Relaxed structures from a DFT study of the reaction GeH2(g) → GeH2* (addition to dangling bonds; the Ge atom bridges the two sites) at neighbouring atoms of two dimers in one row (bare Si and bare Si) on clean Si(001)-2×1

They can include metastable forms and reference structures, such as a clean host or a free molecule. Learned potentials proposed many of the starting structures, and made any amorphous part.

A slab (GeH34Si112), relaxed in r2SCAN+rVV10 with the first 64 atoms held:
147
Lattice="15.3748 0 0 0 15.3748 0 0 0 27.5" pbc="T T F"
H 1.922 0.789 6
H 5.766 0.789 6
H 9.609 0.789 6
H 13.453 0.789 6
H 1.922 3.055 6
H 5.766 3.055 6
H 9.609 3.055 6
H 13.453 3.055 6
H 1.922 4.633 6
H 5.766 4.633 6
H 9.609 4.633 6
H 13.453 4.633 6
H 1.922 6.899 6
H 5.766 6.899 6
H 9.609 6.899 6
H 13.453 6.899 6
H 1.922 8.476 6
H 5.766 8.476 6
H 9.609 8.476 6
H 13.453 8.476 6
H 1.922 10.742 6
H 5.766 10.742 6
H 9.609 10.742 6
H 13.453 10.742 6
H 1.922 12.32 6
H 5.766 12.32 6
H 9.609 12.32 6
H 13.453 12.32 6
H 1.922 14.586 6
H 5.766 14.586 6
H 9.609 14.586 6
H 13.453 14.586 6
Si 1.922 1.922 6.968
Si 5.766 1.922 6.968
Si 9.609 1.922 6.968
Si 13.453 1.922 6.968
Si 1.922 5.766 6.968
Si 5.766 5.766 6.968
Si 9.609 5.766 6.968
Si 13.453 5.766 6.968
Si 1.922 9.609 6.968
Si 5.766 9.609 6.968
Si 9.609 9.609 6.968
Si 13.453 9.609 6.968
Si 1.922 13.453 6.968
Si 5.766 13.453 6.968
Si 9.609 13.453 6.968
Si 13.453 13.453 6.968
Si 0 1.922 8.327
Si 3.844 1.922 8.327
Si 7.687 1.922 8.327
Si 11.531 1.922 8.327
Si 0 5.766 8.327
Si 3.844 5.766 8.327
Si 7.687 5.766 8.327
Si 11.531 5.766 8.327
Si 0 9.609 8.327
Si 3.844 9.609 8.327
Si 7.687 9.609 8.327
Si 11.531 9.609 8.327
Si 0 13.453 8.327
Si 3.844 13.453 8.327
Si 7.687 13.453 8.327
Si 11.531 13.453 8.327
Si 15.303 -0.001 9.685
Si 3.902 3.844 9.683
Si 15.349 3.843 9.686
Si 7.668 3.852 9.694
Si 11.571 3.853 9.702
Si 3.856 7.681 9.673
Si 7.631 7.685 9.673
Si 11.576 7.673 9.665
Si 15.32 7.685 9.677
Si 3.902 11.54 9.669
Si 7.68 11.533 9.686
Si 11.613 11.543 9.67
Si 15.366 11.534 9.683
Si 3.865 15.37 9.696
Si 7.626 15.371 9.694
Si 11.524 15.369 9.706
Si 1.945 3.839 10.938
Si 1.896 7.688 10.94
Si 9.61 7.671 10.894
Si 1.959 11.534 10.94
Si 9.667 11.583 10.924
Si 1.885 15.372 10.941
Si 9.615 3.871 10.993
Si 9.556 15.348 10.994
Si 5.789 3.838 11.146
Si 13.47 3.837 11.147
Si 5.732 7.676 11.115
Si 13.44 7.682 11.133
Si 13.494 11.542 11.134
Si 5.78 11.558 11.114
Si 13.414 15.366 11.148
Si 5.745 15.355 11.164
Si 9.706 9.608 12.127
Si 1.915 1.919 12.268
Si 9.584 1.928 12.287
Si 1.912 5.763 12.26
Si 9.569 5.83 12.33
Si 1.941 9.61 12.265
Si 1.917 13.452 12.273
Si 9.56 13.43 12.364
Si 5.738 5.768 12.546
Si 13.459 5.764 12.549
Si 5.737 9.62 12.461
Si 13.491 9.61 12.52
Si 5.758 1.915 12.555
Si 13.44 1.915 12.559
Si 5.789 13.432 12.596
Si 13.434 13.448 12.565
Si 7.849 9.64 13.47
Si 11.467 9.748 13.741
Si 0.098 1.81 13.806
Si 7.771 1.791 13.828
Si 3.729 2.023 13.803
Si 11.401 1.986 13.801
Si 3.719 5.651 13.798
Si 11.438 5.664 13.827
Si 0.109 5.873 13.806
Si 0.126 9.504 13.793
Si 3.762 9.722 13.8
Si 3.737 13.338 13.803
Si 11.418 13.305 13.845
Si 0.097 13.556 13.807
Si 7.719 5.864 13.873
Si 7.786 13.406 13.935
Si 0.989 3.838 14.537
Si 2.867 7.694 14.526
Si 10.669 7.735 14.513
Si 0.998 11.534 14.539
Si 10.518 15.322 14.549
Si 2.856 15.365 14.542
Si 8.642 3.825 14.574
Si 8.348 7.898 14.972
Si 8.49 11.334 14.966
Si 10.871 3.825 15.223
Si 3.212 3.839 15.265
Si 0.646 7.693 15.256
Si 3.223 11.528 15.265
Si 10.904 11.469 15.278
Si 8.304 15.334 15.253
Si 0.631 15.37 15.259
H 6.165 9.576 16.606
Ge 7.702 9.656 16.591
H 8.205 9.56 18.039

A slab (GeH36Si112), relaxed in r2SCAN+rVV10 with the first 64 atoms held:
149
Lattice="15.3748 0 0 0 15.3748 0 0 0 27.5" pbc="T T F"
H 1.922 0.789 6
H 5.766 0.789 6
H 9.609 0.789 6
H 13.453 0.789 6
H 1.922 3.055 6
H 5.766 3.055 6
H 9.609 3.055 6
H 13.453 3.055 6
H 1.922 4.633 6
H 5.766 4.633 6
H 9.609 4.633 6
H 13.453 4.633 6
H 1.922 6.899 6
H 5.766 6.899 6
H 9.609 6.899 6
H 13.453 6.899 6
H 1.922 8.476 6
H 5.766 8.476 6
H 9.609 8.476 6
H 13.453 8.476 6
H 1.922 10.742 6
H 5.766 10.742 6
H 9.609 10.742 6
H 13.453 10.742 6
H 1.922 12.32 6
H 5.766 12.32 6
H 9.609 12.32 6
H 13.453 12.32 6
H 1.922 14.586 6
H 5.766 14.586 6
H 9.609 14.586 6
H 13.453 14.586 6
Si 1.922 1.922 6.968
Si 5.766 1.922 6.968
Si 9.609 1.922 6.968
Si 13.453 1.922 6.968
Si 1.922 5.766 6.968
Si 5.766 5.766 6.968
Si 9.609 5.766 6.968
Si 13.453 5.766 6.968
Si 1.922 9.609 6.968
Si 5.766 9.609 6.968
Si 9.609 9.609 6.968
Si 13.453 9.609 6.968
Si 1.922 13.453 6.968
Si 5.766 13.453 6.968
Si 9.609 13.453 6.968
Si 13.453 13.453 6.968
Si 0 1.922 8.327
Si 3.844 1.922 8.327
Si 7.687 1.922 8.327
Si 11.531 1.922 8.327
Si 0 5.766 8.327
Si 3.844 5.766 8.327
Si 7.687 5.766 8.327
Si 11.531 5.766 8.327
Si 0 9.609 8.327
Si 3.844 9.609 8.327
Si 7.687 9.609 8.327
Si 11.531 9.609 8.327
Si 0 13.453 8.327
Si 3.844 13.453 8.327
Si 7.687 13.453 8.327
Si 11.531 13.453 8.327
Si 15.307 0.001 9.684
Si 3.905 3.846 9.687
Si 7.67 3.846 9.694
Si 15.343 3.844 9.692
Si 11.567 3.852 9.706
Si 3.858 7.681 9.676
Si 7.635 7.685 9.675
Si 11.575 7.673 9.665
Si 15.321 7.684 9.678
Si 3.899 11.539 9.669
Si 7.667 11.535 9.674
Si 11.608 11.543 9.666
Si 15.363 11.534 9.683
Si 3.867 15.371 9.694
Si 7.63 15.37 9.695
Si 11.528 15.368 9.703
Si 1.889 0.001 10.94
Si 1.945 3.843 10.939
Si 1.897 7.687 10.941
Si 9.611 7.652 10.901
Si 1.956 11.534 10.94
Si 9.65 11.563 10.9
Si 9.611 3.867 10.998
Si 9.566 15.347 10.996
Si 13.418 0.004 11.145
Si 5.737 7.673 11.116
Si 13.442 7.675 11.133
Si 13.485 11.536 11.134
Si 5.778 11.553 11.114
Si 5.794 3.847 11.151
Si 13.462 3.849 11.16
Si 5.747 15.365 11.162
Si 9.718 9.607 12.109
Si 1.919 1.922 12.268
Si 9.592 1.918 12.296
Si 1.913 5.764 12.266
Si 9.592 5.806 12.333
Si 1.945 9.611 12.266
Si 9.545 13.407 12.331
Si 1.917 13.455 12.269
Si 5.749 9.614 12.464
Si 13.491 9.605 12.52
Si 13.453 13.454 12.55
Si 5.761 1.923 12.559
Si 13.44 1.92 12.567
Si 5.759 5.776 12.563
Si 13.429 5.772 12.575
Si 5.776 13.438 12.582
Si 7.873 9.619 13.464
Si 11.444 9.602 13.702
Si 0.105 1.815 13.805
Si 7.779 1.821 13.828
Si 3.732 2.03 13.807
Si 11.408 2.02 13.83
Si 3.728 5.656 13.799
Si 11.388 5.739 13.838
Si 0.1 5.877 13.805
Si 0.127 9.503 13.793
Si 3.768 9.719 13.799
Si 3.733 13.342 13.801
Si 11.415 13.394 13.795
Si 0.105 13.563 13.811
Si 7.751 5.888 13.89
Si 7.774 13.432 13.915
Si 0.987 3.848 14.538
Si 2.866 7.694 14.53
Si 1.002 11.533 14.535
Si 2.858 15.372 14.543
Si 10.481 0.009 14.569
Si 8.675 3.849 14.586
Si 10.822 7.731 14.974
Si 8.425 7.919 14.985
Si 8.369 11.343 14.973
Si 10.767 11.457 14.978
Si 10.891 3.869 15.228
Si 0.633 0.004 15.266
Si 3.212 3.845 15.266
Si 0.643 7.693 15.257
Si 3.228 11.529 15.262
Si 8.271 15.351 15.25
H 11.35 7.81 16.369
H 11.327 11.427 16.361
H 6.111 9.598 16.593
Ge 7.649 9.62 16.589
H 8.136 9.619 18.045

A slab (GeH34Si112), relaxed in r2SCAN+rVV10 with the first 64 atoms held:
147
Lattice="15.3748 0 0 0 15.3748 0 0 0 27.5" pbc="T T F"
H 1.922 0.789 6
H 5.766 0.789 6
H 9.609 0.789 6
H 13.453 0.789 6
H 1.922 3.055 6
H 5.766 3.055 6
H 9.609 3.055 6
H 13.453 3.055 6
H 1.922 4.633 6
H 5.766 4.633 6
H 9.609 4.633 6
H 13.453 4.633 6
H 1.922 6.899 6
H 5.766 6.899 6
H 9.609 6.899 6
H 13.453 6.899 6
H 1.922 8.476 6
H 5.766 8.476 6
H 9.609 8.476 6
H 13.453 8.476 6
H 1.922 10.742 6
H 5.766 10.742 6
H 9.609 10.742 6
H 13.453 10.742 6
H 1.922 12.32 6
H 5.766 12.32 6
H 9.609 12.32 6
H 13.453 12.32 6
H 1.922 14.586 6
H 5.766 14.586 6
H 9.609 14.586 6
H 13.453 14.586 6
Si 1.922 1.922 6.968
Si 5.766 1.922 6.968
Si 9.609 1.922 6.968
Si 13.453 1.922 6.968
Si 1.922 5.766 6.968
Si 5.766 5.766 6.968
Si 9.609 5.766 6.968
Si 13.453 5.766 6.968
Si 1.922 9.609 6.968
Si 5.766 9.609 6.968
Si 9.609 9.609 6.968
Si 13.453 9.609 6.968
Si 1.922 13.453 6.968
Si 5.766 13.453 6.968
Si 9.609 13.453 6.968
Si 13.453 13.453 6.968
Si 0 1.922 8.327
Si 3.844 1.922 8.327
Si 7.687 1.922 8.327
Si 11.531 1.922 8.327
Si 0 5.766 8.327
Si 3.844 5.766 8.327
Si 7.687 5.766 8.327
Si 11.531 5.766 8.327
Si 0 9.609 8.327
Si 3.844 9.609 8.327
Si 7.687 9.609 8.327
Si 11.531 9.609 8.327
Si 0 13.453 8.327
Si 3.844 13.453 8.327
Si 7.687 13.453 8.327
Si 11.531 13.453 8.327
Si 15.308 0 9.681
Si 3.904 3.845 9.686
Si 7.667 3.847 9.693
Si 15.344 3.844 9.69
Si 11.564 3.852 9.706
Si 3.859 7.68 9.675
Si 7.639 7.686 9.679
Si 11.574 7.673 9.666
Si 15.322 7.684 9.677
Si 3.9 11.54 9.669
Si 7.671 11.536 9.678
Si 11.606 11.543 9.668
Si 15.365 11.533 9.682
Si 3.867 15.372 9.694
Si 7.628 15.37 9.694
Si 11.526 15.367 9.702
Si 1.888 0.001 10.939
Si 1.944 3.843 10.939
Si 1.898 7.687 10.94
Si 9.616 7.656 10.91
Si 1.957 11.534 10.939
Si 9.653 11.568 10.912
Si 9.607 3.868 10.998
Si 9.562 15.347 10.994
Si 13.419 0.004 11.138
Si 5.736 7.671 11.115
Si 13.443 7.673 11.13
Si 13.487 11.535 11.13
Si 5.778 11.556 11.114
Si 5.792 3.845 11.151
Si 13.463 3.847 11.154
Si 5.746 15.364 11.163
Si 9.715 9.612 12.124
Si 1.914 1.922 12.268
Si 9.585 1.919 12.289
Si 1.914 5.765 12.266
Si 9.588 5.808 12.341
Si 1.946 9.611 12.265
Si 9.544 13.413 12.344
Si 1.918 13.455 12.267
Si 5.742 9.614 12.459
Si 13.502 9.604 12.514
Si 13.464 13.454 12.541
Si 5.76 1.921 12.561
Si 13.44 1.918 12.559
Si 5.758 5.773 12.562
Si 13.437 5.769 12.568
Si 5.777 13.44 12.586
Si 7.858 9.621 13.464
Si 11.469 9.599 13.71
Si 0.099 1.815 13.806
Si 7.778 1.814 13.831
Si 3.728 2.029 13.805
Si 11.406 2.01 13.812
Si 3.728 5.655 13.799
Si 11.402 5.714 13.831
Si 0.102 5.875 13.805
Si 0.131 9.499 13.794
Si 3.766 9.719 13.799
Si 3.731 13.345 13.802
Si 11.437 13.4 13.797
Si 0.108 13.561 13.808
Si 7.746 5.885 13.892
Si 7.772 13.437 13.924
Si 0.988 3.845 14.537
Si 2.867 7.692 14.531
Si 0.998 11.531 14.534
Si 2.847 15.373 14.542
Si 10.489 0.001 14.566
Si 8.669 3.843 14.582
Si 10.801 7.714 14.904
Si 10.751 11.466 14.92
Si 8.42 7.918 14.981
Si 8.361 11.345 14.973
Si 10.889 3.85 15.215
Si 0.622 0.002 15.267
Si 3.212 3.844 15.266
Si 0.644 7.69 15.26
Si 3.223 11.529 15.26
Si 8.28 15.351 15.263
H 6.131 9.594 16.614
Ge 7.669 9.619 16.597
H 8.172 9.618 18.048
